Relaxed structures from a DFT study of an O vacancy holding one H in amorphous In-Sn oxide (In:Sn = 9:1)

They can include metastable forms and reference structures, such as a clean host or a free molecule. Learned potentials proposed many of the starting structures, and made any amorphous part.

A periodic cell (HIn54O92Sn6, charge +1), relaxed in r2SCAN:
153
Lattice="12.6639 0 0 0 12.6639 0 0 0 12.6639" pbc="T T T"
O 11.246 6.202 0.052
In 10.871 4.159 0.242
O 0.525 4.36 0.17
O 11.599 2.121 0.501
O 3.387 2.76 0.649
O 8.75 3.672 0.558
In 7.21 5.204 0.585
O 11.203 11.531 0.738
In 1.267 2.377 0.793
In 3.994 4.855 0.762
O 1.658 0.303 1.011
In 10.227 0.649 1.17
O 6.182 2.044 1.206
O 7.519 9.198 1.339
O 5.51 6.226 1.419
In 10.585 7.735 1.373
In 5.614 8.296 1.462
O 1.643 10.324 1.608
O 2.328 5.971 1.786
In 7.294 11.411 1.8
In 1.879 8.225 1.853
In 0.215 11.83 1.962
O 8.404 0.581 2.105
In 0.294 5.396 2.14
O 8.918 6.746 2.25
O 3.864 9.001 2.207
O 12.49 7.431 2.3
In 3.417 11.195 2.32
In 4.465 1.985 2.39
O 11.086 4.421 2.417
O 5.393 11.912 2.435
Sn 7.609 2.361 2.643
O 7.288 4.431 2.649
O 1.026 3.369 2.749
O 4.398 4.112 2.773
O 10.374 9.159 2.918
O 11.428 0.651 2.986
O 3.316 0.572 3.326
In 8.321 8.551 3.338
In 9.27 5.041 3.368
In 5.713 5.707 3.548
In 11.764 2.635 3.568
O 6.263 7.801 3.552
In 2.649 4.648 3.719
O 7.734 10.578 3.665
O 6.124 1.805 3.918
O 9.204 2.886 3.904
O 0.836 11.785 3.946
O 1.43 8.558 4.113
In 11.907 8.533 4.158
O 3.718 6.721 4.322
O 3.946 10.628 4.423
O 1.029 5.733 4.509
In 5.306 12.343 4.547
In 4.696 8.67 4.699
In 2.28 1.188 5.036
H 11.352 3.883 4.993
O 10.908 6.91 5.071
O 0.205 1.726 5.172
O 3.071 3.25 5.185
In 1.866 10.446 5.23
In 11.909 12.293 5.183
O 8.625 5.349 5.303
O 5.706 4.821 5.376
O 8.64 8.56 5.45
Sn 2.128 7.183 5.525
In 8.452 10.733 5.583
In 5.531 2.784 5.74
O 12.31 10.018 5.662
O 4.349 1.038 5.874
In 12.093 5.44 5.92
O 9.926 12.18 5.917
O 6.809 12.035 5.953
In 9.133 3.437 6.185
O 2.9 8.896 6.295
O 2.07 12.182 6.349
Sn 9.298 6.894 6.466
O 5.449 7.932 6.531
O 7.344 2.667 6.821
O 0.529 7.256 6.931
O 3.079 6.055 7.006
In 5.466 5.908 7.122
In 12.614 2.317 7.222
In 2.851 3.946 7.156
O 0.638 4.402 7.222
O 10.392 5.053 7.249
O 12.246 0.199 7.276
O 10.4 2.165 7.306
O 2.146 2.048 7.63
In 12.137 9.102 7.575
O 7.765 10.222 7.622
O 4.569 11.108 7.634
O 7.607 6.623 7.693
In 3.483 0.273 7.753
O 10.309 8.061 7.795
Sn 10.249 0.15 7.886
O 4.956 3.902 7.851
Sn 6.471 11.885 7.932
In 6.589 8.549 8.133
O 10.886 10.795 8.192
O 5.453 0.881 8.346
In 3.309 9.536 8.259
O 1.211 10.009 8.492
In 1.504 6.218 8.562
O 8.385 0.155 8.721
In 6.525 2.541 8.754
In 9.375 9.608 8.928
In 0.377 11.887 8.985
In 11.169 4.52 9.186
O 12.51 2.839 9.3
O 2.511 4.505 9.339
O 5.002 9.057 9.356
O 2.211 0.16 9.504
O 5.514 6.239 9.464
O 2.497 7.808 9.591
O 11.236 0.157 9.757
In 2.024 2.417 9.769
O 7.587 3.976 9.799
O 9.832 5.957 9.886
In 7.769 6.11 9.851
O 7.925 8.381 9.851
O 6.511 11.348 9.877
O 0.007 5.982 10.06
O 11.85 8.96 10.149
In 4.508 4.536 10.19
O 4.099 2.511 10.31
In 4.367 7.621 10.707
In 1.3 9.244 10.736
O 9.221 10.723 10.733
O 6.903 1.481 10.812
Sn 8.009 12.36 10.826
O 10.441 3.44 10.919
In 10.987 7.243 10.905
In 11.67 1.71 10.996
O 3.077 10.365 10.996
O 0.429 11.189 11.116
In 8.443 2.82 11.342
In 5.101 10.816 11.307
O 1.105 1.644 11.453
O 3.418 5.9 11.63
In 11.12 10.574 11.563
In 2.219 12.316 11.681
O 9.384 0.882 11.8
In 1.281 5.971 11.788
O 7.7 6.669 11.912
In 7.893 8.875 11.931
In 5.113 1.875 12.021
O 5.522 8.805 12.05
O 5.628 4.169 12.086
O 4.277 12.586 12.159
O 10.074 8.728 12.267
O 1.28 7.941 12.402
O 7.107 11.339 12.377

A periodic cell (HIn54O92Sn6, charge +1), relaxed in HSE06:
153
Lattice="12.6639 0 0 0 12.6639 0 0 0 12.6639" pbc="T T T"
O 11.233 6.198 0.068
In 10.848 4.161 0.226
O 0.529 4.389 0.154
O 11.591 2.141 0.445
O 8.739 3.701 0.488
In 7.166 5.157 0.548
O 3.369 2.778 0.658
In 1.254 2.403 0.76
In 3.967 4.864 0.77
O 11.207 11.538 0.751
O 1.607 0.342 0.969
In 10.238 0.666 1.149
O 6.144 2.037 1.228
O 7.498 9.186 1.327
O 5.505 6.217 1.411
In 10.584 7.721 1.397
In 5.609 8.281 1.454
O 1.664 10.348 1.64
O 2.316 5.974 1.798
In 7.306 11.411 1.803
In 1.869 8.236 1.856
In 0.226 11.856 1.959
O 8.403 0.601 2.072
In 0.276 5.397 2.103
O 3.857 8.981 2.164
O 8.94 6.748 2.299
O 12.498 7.423 2.303
In 3.452 11.141 2.347
In 4.428 2.009 2.397
O 11.073 4.405 2.406
O 5.41 11.859 2.476
O 7.274 4.413 2.612
Sn 7.573 2.339 2.661
O 1.02 3.397 2.727
O 4.372 4.128 2.778
O 11.442 0.705 2.94
O 10.389 9.133 2.933
O 3.318 0.56 3.324
In 8.326 8.546 3.341
In 9.243 5.002 3.35
In 5.707 5.702 3.529
O 6.252 7.799 3.544
In 11.81 2.645 3.567
O 7.817 10.579 3.641
In 2.626 4.671 3.716
O 6.096 1.804 3.924
O 9.136 2.886 3.913
O 0.774 11.739 3.947
O 1.43 8.557 4.126
In 11.919 8.538 4.168
O 3.712 6.733 4.342
O 3.955 10.591 4.431
O 1.036 5.749 4.537
In 5.279 12.348 4.561
In 4.705 8.643 4.724
In 2.297 1.205 5.038
H 11.345 3.88 4.974
O 10.952 6.952 5.145
O 0.222 1.712 5.17
O 3.05 3.263 5.166
In 1.866 10.44 5.225
In 11.921 12.279 5.217
O 8.697 5.348 5.307
O 5.735 4.826 5.356
Sn 2.126 7.191 5.544
O 8.631 8.552 5.453
In 8.441 10.722 5.585
In 5.549 2.796 5.748
O 12.328 9.999 5.686
O 4.354 1.06 5.873
In 12.102 5.441 5.931
O 9.943 12.128 5.94
O 6.774 11.978 5.957
In 9.139 3.435 6.187
O 2.897 8.899 6.311
O 2.1 12.186 6.307
Sn 9.318 6.906 6.472
O 5.472 7.906 6.528
O 7.35 2.688 6.835
O 3.082 6.055 7.007
O 0.553 7.258 6.968
In 2.84 3.952 7.133
In 5.465 5.894 7.107
In 12.612 2.31 7.214
O 0.65 4.384 7.195
O 12.255 0.189 7.279
O 10.404 2.133 7.257
O 10.417 5.05 7.266
O 2.157 2.053 7.62
In 12.137 9.099 7.579
O 7.755 10.21 7.633
In 3.48 0.276 7.746
O 7.626 6.619 7.695
O 4.551 11.12 7.673
O 4.949 3.892 7.801
O 10.3 8.089 7.809
Sn 10.255 0.142 7.889
Sn 6.463 11.869 7.945
In 6.602 8.526 8.131
O 10.908 10.793 8.238
O 5.465 0.876 8.324
In 3.296 9.546 8.273
O 1.2 10.005 8.514
In 1.531 6.23 8.573
O 8.396 0.112 8.72
In 6.5 2.547 8.754
In 9.365 9.631 8.943
In 0.356 11.877 9.006
In 11.193 4.549 9.191
O 12.518 2.868 9.271
O 2.523 4.507 9.322
O 4.998 9.021 9.314
O 2.192 0.165 9.485
O 5.514 6.213 9.461
O 2.498 7.816 9.621
O 11.244 0.21 9.731
In 2.041 2.424 9.74
O 7.568 3.969 9.801
In 7.785 6.095 9.837
O 9.847 5.97 9.901
O 7.932 8.377 9.858
O 6.502 11.351 9.89
O 0.028 5.993 10.063
In 4.493 4.545 10.205
O 11.865 8.957 10.234
O 4.115 2.525 10.299
In 4.384 7.62 10.689
O 6.906 1.48 10.806
In 1.312 9.263 10.762
O 9.234 10.73 10.751
Sn 8.004 12.351 10.835
O 10.449 3.448 10.891
In 10.992 7.242 10.932
In 11.698 1.746 10.962
O 3.084 10.39 10.994
O 0.42 11.201 11.125
In 8.466 2.801 11.302
In 5.103 10.838 11.335
O 1.122 1.685 11.42
O 3.418 5.908 11.63
In 11.116 10.547 11.605
In 2.212 12.34 11.666
O 9.37 0.877 11.791
In 1.293 5.996 11.783
O 7.662 6.634 11.896
In 7.883 8.805 11.94
In 5.115 1.882 12.019
O 5.513 8.806 12.038
O 5.585 4.158 12.096
O 4.263 12.612 12.142
O 10.05 8.704 12.296
O 1.293 7.951 12.417
O 7.084 11.377 12.393

A periodic cell (HIn54O92Sn6, charge -1), relaxed in r2SCAN:
153
Lattice="12.6639 0 0 0 12.6639 0 0 0 12.6639" pbc="T T T"
O 11.235 6.213 0.025
O 0.552 4.378 0.147
In 10.852 4.183 0.193
O 11.612 2.201 0.285
O 8.742 3.679 0.495
O 3.385 2.772 0.635
In 7.211 5.204 0.589
O 11.182 11.542 0.735
In 1.23 2.35 0.817
In 3.976 4.882 0.776
O 1.752 0.264 1.01
In 10.266 0.734 1.056
O 6.186 2.027 1.206
O 5.519 6.253 1.427
In 10.593 7.713 1.379
O 7.533 9.198 1.351
In 5.613 8.327 1.48
O 2.34 5.992 1.797
O 1.551 10.317 1.759
In 7.343 11.424 1.811
In 1.848 8.215 1.851
O 3.819 9.048 2.046
In 0.21 11.895 1.978
O 8.466 0.595 2.09
In 0.304 5.339 2.126
O 8.912 6.73 2.247
In 3.404 11.207 2.245
O 12.482 7.371 2.31
In 4.452 2.007 2.37
O 11.072 4.389 2.371
O 5.413 11.868 2.413
O 11.716 0.933 2.548
Sn 7.602 2.347 2.646
O 7.291 4.427 2.63
O 1.099 3.388 2.725
O 4.415 4.128 2.768
O 10.388 9.116 2.943
O 3.352 0.561 3.321
In 8.329 8.528 3.333
In 9.29 5.016 3.37
In 5.719 5.733 3.545
O 6.234 7.85 3.569
In 2.656 4.623 3.733
O 7.782 10.568 3.66
In 11.745 2.606 3.764
O 6.102 1.795 3.908
O 9.144 2.882 3.932
O 0.761 11.927 4.017
O 1.398 8.551 4.113
In 11.899 8.452 4.192
O 3.721 6.761 4.339
O 3.915 10.616 4.36
O 1.057 5.71 4.529
In 5.274 12.336 4.515
H 10.912 0.999 4.828
In 4.679 8.681 4.769
In 2.302 1.155 5.034
O 10.974 6.843 5.146
O 3.261 3.299 5.218
In 1.831 10.469 5.155
O 0.537 2.168 5.257
O 8.614 5.352 5.29
In 11.767 12.161 5.296
O 5.779 4.861 5.372
O 8.624 8.485 5.442
Sn 2.089 7.179 5.538
In 11.964 5.021 5.623
In 8.346 10.612 5.63
In 5.471 2.816 5.707
O 12.28 10.021 5.657
O 4.34 1.006 5.876
O 6.731 11.947 5.95
In 9.087 3.401 6.187
O 2.906 8.924 6.232
O 9.797 11.928 6.186
O 2.065 12.149 6.364
Sn 9.341 6.849 6.487
O 5.418 7.973 6.614
O 7.28 2.649 6.819
O 3.089 6.079 7.012
O 0.6 7.391 6.975
In 5.472 5.924 7.112
In 12.631 2.326 7.246
In 2.807 3.983 7.153
O 0.586 4.519 7.241
O 10.344 5.018 7.221
O 12.239 0.225 7.282
O 10.365 2.174 7.402
In 12.167 9.105 7.599
O 4.555 11.083 7.64
In 3.469 0.247 7.749
O 2.19 2.073 7.677
O 7.605 6.623 7.705
O 7.72 10.184 7.68
O 10.298 8.112 7.779
O 4.934 3.955 7.861
Sn 6.447 11.864 7.944
Sn 10.229 0.165 7.955
In 6.567 8.519 8.238
In 3.309 9.481 8.198
O 11.017 10.795 8.339
O 5.426 0.854 8.356
In 1.452 6.232 8.532
O 1.257 10.019 8.53
O 8.354 0.137 8.756
In 6.435 2.554 8.755
In 9.391 9.639 8.925
In 0.366 11.88 8.993
In 11.189 4.567 9.113
O 12.582 2.9 9.288
O 2.508 4.545 9.367
O 4.958 9.11 9.408
O 2.22 0.141 9.506
O 5.521 6.314 9.487
O 2.492 7.806 9.603
O 11.24 0.21 9.773
In 2.094 2.437 9.783
O 7.515 3.998 9.784
O 9.838 6.011 9.812
In 7.779 6.11 9.853
O 7.956 8.387 9.878
O 6.491 11.344 9.896
O 12.652 6.002 10.059
In 4.514 4.601 10.188
O 11.875 8.956 10.195
O 4.178 2.557 10.267
In 4.337 7.663 10.749
In 1.312 9.26 10.745
O 9.226 10.741 10.734
O 6.886 1.499 10.795
O 10.414 3.498 10.816
Sn 7.985 12.366 10.833
In 11.728 1.805 10.904
In 10.972 7.255 10.899
O 0.432 11.21 11.116
O 3.074 10.334 11.21
In 8.449 2.837 11.272
In 5.105 10.817 11.341
O 1.174 1.655 11.452
O 3.423 5.934 11.647
In 11.126 10.576 11.576
In 2.238 12.329 11.673
O 9.344 0.908 11.765
In 1.28 5.986 11.762
O 7.742 6.654 11.916
In 7.904 8.864 11.949
In 5.124 1.914 12.016
O 5.61 4.2 12.101
O 5.575 8.802 12.053
O 4.306 12.627 12.119
O 10.071 8.734 12.287
O 1.26 7.947 12.408
O 7.114 11.345 12.394

A periodic cell (HIn54O92Sn6, charge -1), relaxed in HSE06:
153
Lattice="12.6639 0 0 0 12.6639 0 0 0 12.6639" pbc="T T T"
O 11.229 6.221 0.028
O 0.557 4.413 0.136
O 11.594 2.228 0.245
In 10.829 4.198 0.17
O 8.731 3.714 0.421
In 7.164 5.158 0.55
O 3.363 2.79 0.646
In 1.203 2.384 0.794
In 3.944 4.886 0.78
O 11.199 11.555 0.76
O 1.696 0.324 0.965
In 10.284 0.75 1.055
O 6.149 2.022 1.225
O 7.512 9.187 1.341
O 5.51 6.24 1.415
In 10.589 7.698 1.399
In 5.611 8.306 1.47
O 2.33 6.002 1.806
O 1.601 10.35 1.757
In 7.357 11.418 1.819
In 1.846 8.23 1.861
In 0.239 11.927 1.983
O 8.463 0.613 2.061
In 0.289 5.351 2.098
O 3.827 9.015 2.053
O 11.051 4.411 2.334
O 8.926 6.734 2.287
O 12.491 7.377 2.31
In 3.45 11.148 2.304
In 4.414 2.027 2.371
O 11.752 0.998 2.515
O 5.438 11.819 2.461
O 7.278 4.406 2.591
Sn 7.564 2.324 2.661
O 1.086 3.426 2.715
O 4.389 4.142 2.769
O 10.398 9.086 2.959
O 3.359 0.549 3.315
In 9.265 4.978 3.342
In 8.332 8.52 3.342
In 5.714 5.725 3.524
O 6.229 7.838 3.557
O 7.855 10.564 3.65
In 2.639 4.652 3.733
In 11.795 2.636 3.765
O 6.072 1.794 3.914
O 9.082 2.874 3.928
O 0.742 11.874 4.015
O 1.399 8.556 4.131
In 11.908 8.453 4.204
O 3.712 6.763 4.357
O 3.933 10.591 4.387
In 5.269 12.342 4.537
O 1.067 5.731 4.559
H 10.87 0.914 4.749
In 4.683 8.652 4.777
In 2.33 1.153 5.039
O 3.25 3.311 5.201
O 11.03 6.874 5.225
In 1.834 10.461 5.171
O 0.537 2.08 5.255
O 5.8 4.865 5.347
O 8.685 5.348 5.283
In 11.776 12.158 5.305
O 8.628 8.476 5.45
In 11.955 5.007 5.605
Sn 2.088 7.188 5.561
In 8.344 10.601 5.638
In 5.47 2.833 5.71
O 12.288 10.012 5.672
O 4.348 1.022 5.88
O 6.706 11.896 5.966
In 9.095 3.397 6.174
O 9.809 11.875 6.222
O 2.922 8.924 6.252
O 2.104 12.147 6.343
Sn 9.367 6.851 6.495
O 5.463 7.936 6.583
O 7.284 2.674 6.813
O 3.093 6.079 7.015
O 0.639 7.424 7.02
In 2.789 3.99 7.128
In 5.468 5.907 7.094
In 12.625 2.313 7.228
O 0.596 4.516 7.209
O 10.352 5.016 7.236
O 12.241 0.206 7.285
O 10.365 2.139 7.346
In 12.158 9.113 7.596
O 2.197 2.081 7.666
O 7.625 6.61 7.707
O 7.709 10.172 7.694
O 4.538 11.101 7.697
In 3.469 0.258 7.757
O 4.93 3.94 7.81
O 10.291 8.132 7.8
Sn 10.231 0.157 7.953
Sn 6.439 11.848 7.966
In 6.584 8.491 8.217
In 3.29 9.5 8.221
O 5.445 0.854 8.34
O 11.027 10.783 8.386
In 1.471 6.239 8.54
O 1.243 10.023 8.549
In 6.428 2.562 8.739
O 8.365 0.1 8.767
In 9.377 9.657 8.943
In 0.346 11.876 9.017
In 11.204 4.596 9.112
O 12.575 2.924 9.248
O 2.517 4.546 9.346
O 4.962 9.054 9.352
O 2.196 0.159 9.495
O 5.52 6.275 9.484
O 2.487 7.814 9.636
O 11.242 0.255 9.748
In 2.098 2.45 9.755
O 7.509 3.986 9.782
O 9.848 6.02 9.837
In 7.79 6.092 9.839
O 7.956 8.383 9.883
O 6.482 11.345 9.917
O 0.005 6.013 10.06
In 4.497 4.599 10.196
O 4.179 2.566 10.262
O 11.891 8.963 10.29
In 4.353 7.653 10.723
O 6.892 1.495 10.796
O 10.419 3.504 10.786
In 1.324 9.284 10.771
O 9.237 10.747 10.757
Sn 7.983 12.358 10.848
In 11.746 1.838 10.874
In 10.974 7.262 10.917
O 0.422 11.227 11.13
In 8.471 2.814 11.237
O 3.083 10.381 11.164
O 1.174 1.708 11.42
In 5.106 10.844 11.374
O 3.42 5.936 11.642
In 11.121 10.559 11.623
In 2.229 12.361 11.664
O 9.335 0.899 11.772
In 1.287 6.019 11.76
O 7.692 6.625 11.899
In 5.125 1.92 12.012
O 5.551 8.807 12.045
In 7.891 8.798 11.957
O 5.568 4.185 12.106
O 4.291 12.653 12.115
O 10.043 8.715 12.316
O 1.291 7.964 12.425
O 7.09 11.383 12.415
